Relaxed structures: Fm-3m MgO(100) on P-3m1 CaMg2As2(10-11)

8 cells of MgO(100) on 2 of CaMg2As2(10-11), with [001] along [1-210]; the film is strained by +3.6% and −4.0% in the plane and +0.5% along its normal. The learned potential PET-MAD placed the film on the substrate, for up to three pairs of terminations. DFT then relaxed up to 6 Å on each side of the interface, with the rest of the substrate held and the rest of the film rigid, and the same atoms of each slab alone.

The interface (24 As, 12 Ca, 96 Mg and 72 O atoms), relaxed in r2SCAN+rVV10:
204
Lattice="4.3354 0 0 0 16.0619 0 0 0 50.4" pbc="T T F"
Mg 2.166 3.81 6.507
Mg 4.334 11.841 6.507
As 4.335 5.143 6.94
As 2.167 13.174 6.94
Ca 2.167 7.335 7.306
Ca 4.335 15.366 7.306
As 2.166 1.392 7.485
As 4.334 9.423 7.485
Mg 4.334 2.651 8.303
Mg 2.167 10.682 8.303
Mg 4.335 5.541 9.559
Mg 2.167 13.572 9.559
As 2.166 6.877 10.284
As 4.334 14.908 10.284
Ca 2.167 1.017 10.567
Ca 0 9.048 10.567
As 4.335 3.16 10.882
As 2.167 11.191 10.882
Mg 2.168 4.477 11.567
Mg 0 12.508 11.567
Mg 2.168 7.329 12.89
Mg 0 15.36 12.89
As 2.168 0.606 13.614
As 0 8.637 13.614
Ca 0 2.765 13.888
Ca 2.168 10.796 13.888
As 2.168 4.924 14.162
As 0 12.955 14.162
Mg 0 6.232 14.886
Mg 2.168 14.263 14.886
Mg 2.168 1.053 16.209
Mg 0 9.084 16.209
As 0 2.362 16.933
As 2.168 10.393 16.933
Ca 2.168 4.52 17.207
Ca 0 12.551 17.207
As 0 6.679 17.481
As 2.168 14.71 17.481
Mg 2.168 7.988 18.205
Mg 0 16.019 18.205
Mg 0 2.808 19.529
Mg 2.168 10.839 19.529
As 4.335 12.152 20.212
As 2.167 4.13 20.28
Ca 2.166 14.291 20.473
Ca 4.334 6.248 20.632
As 4.334 0.397 20.736
As 2.167 8.425 20.854
Mg 2.166 1.725 21.447
Mg 4.334 9.769 21.563
Mg 4.332 12.636 22.779
Mg 2.165 4.548 22.962
As 2.164 13.992 23.539
Ca 4.333 15.954 23.57
As 4.333 5.754 23.879
Ca 2.164 8.05 23.928
As 2.164 1.968 24.025
As 4.332 10.287 24.171
Mg 4.331 3.1 24.77
Mg 2.163 11.759 24.766
O 4.326 2.456 26.847
O 2.159 12.296 26.799
Mg 2.159 14.415 26.875
Mg 2.158 2.38 26.957
O 2.158 8.35 26.979
O 4.326 14.391 27.017
O 2.158 0.357 27.101
Mg 4.326 0.365 27.11
Mg 2.156 6.362 27.139
Mg 4.324 8.388 27.09
Mg 4.326 12.349 27.069
O 2.158 4.383 27.156
Mg 4.324 4.482 27.198
O 4.325 6.424 27.241
Mg 2.156 10.304 27.205
O 4.325 10.37 27.274
O 2.157 14.379 29.15
Mg 4.325 14.408 29.141
Mg 2.157 0.342 29.156
O 4.325 0.37 29.168
O 2.158 2.353 29.184
Mg 4.325 2.371 29.219
Mg 2.157 4.362 29.219
O 4.325 4.356 29.246
O 2.157 10.395 29.245
Mg 2.158 12.403 29.232
O 4.325 12.41 29.188
O 2.157 6.381 29.262
Mg 4.325 6.393 29.26
Mg 2.157 8.368 29.257
O 4.325 8.39 29.271
Mg 4.325 10.386 29.26
O 2.157 0.345 31.299
Mg 4.325 0.348 31.306
Mg 2.157 2.351 31.31
O 4.325 2.35 31.317
O 2.157 4.357 31.331
Mg 4.325 4.363 31.333
Mg 2.157 6.369 31.337
O 4.325 6.371 31.348
O 2.157 8.388 31.345
Mg 4.325 8.384 31.342
Mg 2.157 10.393 31.341
O 4.325 10.406 31.34
O 2.157 12.405 31.317
Mg 4.325 12.413 31.321
Mg 2.157 14.412 31.3
O 4.325 14.412 31.299
Mg 2.157 0.352 33.43
O 4.324 0.352 33.43
O 2.157 2.36 33.43
Mg 4.324 2.36 33.43
Mg 2.157 4.367 33.43
O 4.324 4.367 33.43
O 2.157 6.375 33.43
Mg 4.324 6.375 33.43
Mg 2.157 8.383 33.43
O 4.324 8.383 33.43
O 2.157 10.391 33.43
Mg 4.324 10.391 33.43
Mg 2.157 12.399 33.43
O 4.324 12.399 33.43
O 2.157 14.406 33.43
Mg 4.324 14.406 33.43
O 2.157 0.352 35.533
Mg 4.324 0.352 35.533
Mg 2.157 2.36 35.533
O 4.324 2.36 35.533
O 2.157 4.367 35.533
Mg 4.324 4.367 35.533
Mg 2.157 6.375 35.533
O 4.324 6.375 35.533
O 2.157 8.383 35.533
Mg 4.324 8.383 35.533
Mg 2.157 10.391 35.533
O 4.324 10.391 35.533
O 2.157 12.399 35.533
Mg 4.324 12.399 35.533
Mg 2.157 14.406 35.533
O 4.324 14.406 35.533
Mg 2.157 0.352 37.637
O 4.324 0.352 37.637
O 2.157 2.36 37.637
Mg 4.324 2.36 37.637
Mg 2.157 4.367 37.637
O 4.324 4.367 37.637
O 2.157 6.375 37.637
Mg 4.324 6.375 37.637
Mg 2.157 8.383 37.637
O 4.324 8.383 37.637
O 2.157 10.391 37.637
Mg 4.324 10.391 37.637
Mg 2.157 12.399 37.637
O 4.324 12.399 37.637
O 2.157 14.406 37.637
Mg 4.324 14.406 37.637
O 2.156 0.35 39.725
Mg 4.321 0.35 39.742
Mg 2.153 2.358 39.742
O 4.324 2.358 39.725
O 2.156 4.366 39.725
Mg 4.321 4.366 39.742
Mg 2.153 6.373 39.742
O 4.324 6.374 39.725
O 2.156 8.381 39.725
Mg 4.321 8.381 39.742
Mg 2.153 10.389 39.742
O 4.324 10.389 39.725
O 2.156 12.397 39.725
Mg 4.321 12.397 39.742
Mg 2.153 14.405 39.742
O 4.324 14.405 39.725
Mg 2.159 0.349 41.842
O 4.322 0.349 41.823
O 2.154 2.357 41.823
Mg 4.327 2.357 41.842
Mg 2.159 4.364 41.842
O 4.322 4.365 41.823
O 2.154 6.372 41.823
Mg 4.327 6.372 41.842
Mg 2.159 8.38 41.842
O 4.322 8.38 41.823
O 2.154 10.388 41.823
Mg 4.327 10.387 41.842
Mg 2.159 12.395 41.842
O 4.322 12.396 41.823
O 2.154 14.403 41.823
Mg 4.327 14.403 41.842
Mg 4.324 0.348 43.935
Mg 2.157 2.356 43.935
Mg 4.324 4.364 43.935
Mg 2.157 6.372 43.935
Mg 4.324 8.38 43.935
Mg 2.157 10.387 43.935
Mg 4.324 12.395 43.935
Mg 2.157 14.403 43.935
O 2.156 0.349 43.951
O 4.324 2.357 43.951
O 2.156 4.364 43.951
O 4.324 6.372 43.951
O 2.156 8.38 43.951
O 4.324 10.388 43.951
O 2.156 12.395 43.951
O 4.324 14.403 43.951

The strained slab of Fm-3m MgO(100) alone (72 Mg and 72 O atoms), relaxed in r2SCAN+rVV10:
144
Lattice="4.3354 0 0 0 16.0619 0 0 0 30.24" pbc="T T F"
O 2.154 0.352 6.672
Mg 4.322 0.352 6.713
Mg 2.154 2.36 6.713
O 4.322 2.36 6.672
O 2.154 4.367 6.672
Mg 4.322 4.367 6.713
Mg 2.154 6.375 6.713
O 4.322 6.375 6.672
O 2.154 8.383 6.672
Mg 4.322 8.383 6.713
Mg 2.154 10.391 6.713
O 4.322 10.391 6.672
O 2.154 12.399 6.672
Mg 4.322 12.399 6.713
Mg 2.154 14.406 6.713
O 4.322 14.406 6.672
Mg 2.154 0.352 8.799
O 4.322 0.352 8.806
O 2.154 2.36 8.806
Mg 4.322 2.36 8.799
Mg 2.154 4.368 8.799
O 4.322 4.367 8.806
O 2.154 6.375 8.806
Mg 4.322 6.375 8.799
Mg 2.154 8.383 8.799
O 4.322 8.383 8.806
O 2.154 10.391 8.806
Mg 4.322 10.391 8.799
Mg 2.154 12.399 8.799
O 4.322 12.399 8.806
O 2.154 14.406 8.806
Mg 4.322 14.406 8.799
O 2.154 0.352 10.91
Mg 4.322 0.352 10.91
Mg 2.154 2.36 10.91
O 4.322 2.36 10.91
O 2.154 4.368 10.91
Mg 4.322 4.368 10.91
Mg 2.154 6.375 10.91
O 4.322 6.375 10.91
O 2.154 8.383 10.91
Mg 4.322 8.383 10.91
Mg 2.154 10.391 10.91
O 4.322 10.391 10.91
O 2.154 12.399 10.91
Mg 4.322 12.399 10.91
Mg 2.154 14.406 10.91
O 4.322 14.406 10.91
Mg 2.154 0.352 13.017
O 4.322 0.352 13.017
O 2.154 2.36 13.017
Mg 4.322 2.36 13.017
Mg 2.154 4.368 13.017
O 4.322 4.368 13.017
O 2.154 6.375 13.017
Mg 4.322 6.375 13.017
Mg 2.154 8.383 13.017
O 4.322 8.383 13.017
O 2.154 10.391 13.017
Mg 4.322 10.391 13.017
Mg 2.154 12.399 13.017
O 4.322 12.399 13.017
O 2.154 14.406 13.017
Mg 4.322 14.406 13.017
O 2.154 0.352 15.12
Mg 4.322 0.352 15.12
Mg 2.154 2.36 15.12
O 4.322 2.36 15.12
O 2.154 4.368 15.12
Mg 4.322 4.368 15.12
Mg 2.154 6.375 15.12
O 4.322 6.375 15.12
O 2.154 8.383 15.12
Mg 4.322 8.383 15.12
Mg 2.154 10.391 15.12
O 4.322 10.391 15.12
O 2.154 12.399 15.12
Mg 4.322 12.399 15.12
Mg 2.154 14.406 15.12
O 4.322 14.406 15.12
Mg 2.154 0.352 17.224
O 4.322 0.352 17.224
O 2.154 2.36 17.224
Mg 4.322 2.36 17.224
Mg 2.154 4.368 17.224
O 4.322 4.368 17.224
O 2.154 6.375 17.224
Mg 4.322 6.375 17.224
Mg 2.154 8.383 17.224
O 4.322 8.383 17.224
O 2.154 10.391 17.224
Mg 4.322 10.391 17.224
Mg 2.154 12.399 17.224
O 4.322 12.399 17.224
O 2.154 14.406 17.224
Mg 4.322 14.406 17.224
O 2.153 0.351 19.312
Mg 4.318 0.35 19.329
Mg 2.15 2.358 19.329
O 4.321 2.358 19.312
O 2.153 4.366 19.312
Mg 4.318 4.366 19.329
Mg 2.15 6.374 19.329
O 4.321 6.374 19.312
O 2.153 8.382 19.312
Mg 4.318 8.382 19.329
Mg 2.15 10.389 19.329
O 4.321 10.389 19.312
O 2.153 12.397 19.312
Mg 4.318 12.397 19.329
Mg 2.15 14.405 19.329
O 4.321 14.405 19.312
Mg 2.157 0.349 21.429
O 4.319 0.35 21.41
O 2.151 2.357 21.41
Mg 4.324 2.357 21.429
Mg 2.157 4.365 21.429
O 4.319 4.365 21.41
O 2.151 6.373 21.41
Mg 4.324 6.372 21.429
Mg 2.157 8.38 21.429
O 4.319 8.38 21.41
O 2.151 10.388 21.41
Mg 4.324 10.388 21.429
Mg 2.157 12.396 21.429
O 4.319 12.396 21.41
O 2.151 14.404 21.41
Mg 4.324 14.403 21.429
O 2.153 0.349 23.538
Mg 4.322 0.349 23.522
Mg 2.154 2.357 23.522
O 4.321 2.357 23.538
O 2.153 4.365 23.538
Mg 4.322 4.364 23.522
Mg 2.154 6.372 23.522
O 4.321 6.372 23.538
O 2.153 8.38 23.538
Mg 4.322 8.38 23.522
Mg 2.154 10.387 23.522
O 4.321 10.388 23.538
O 2.153 12.396 23.538
Mg 4.322 12.395 23.522
Mg 2.154 14.403 23.522
O 4.321 14.403 23.538
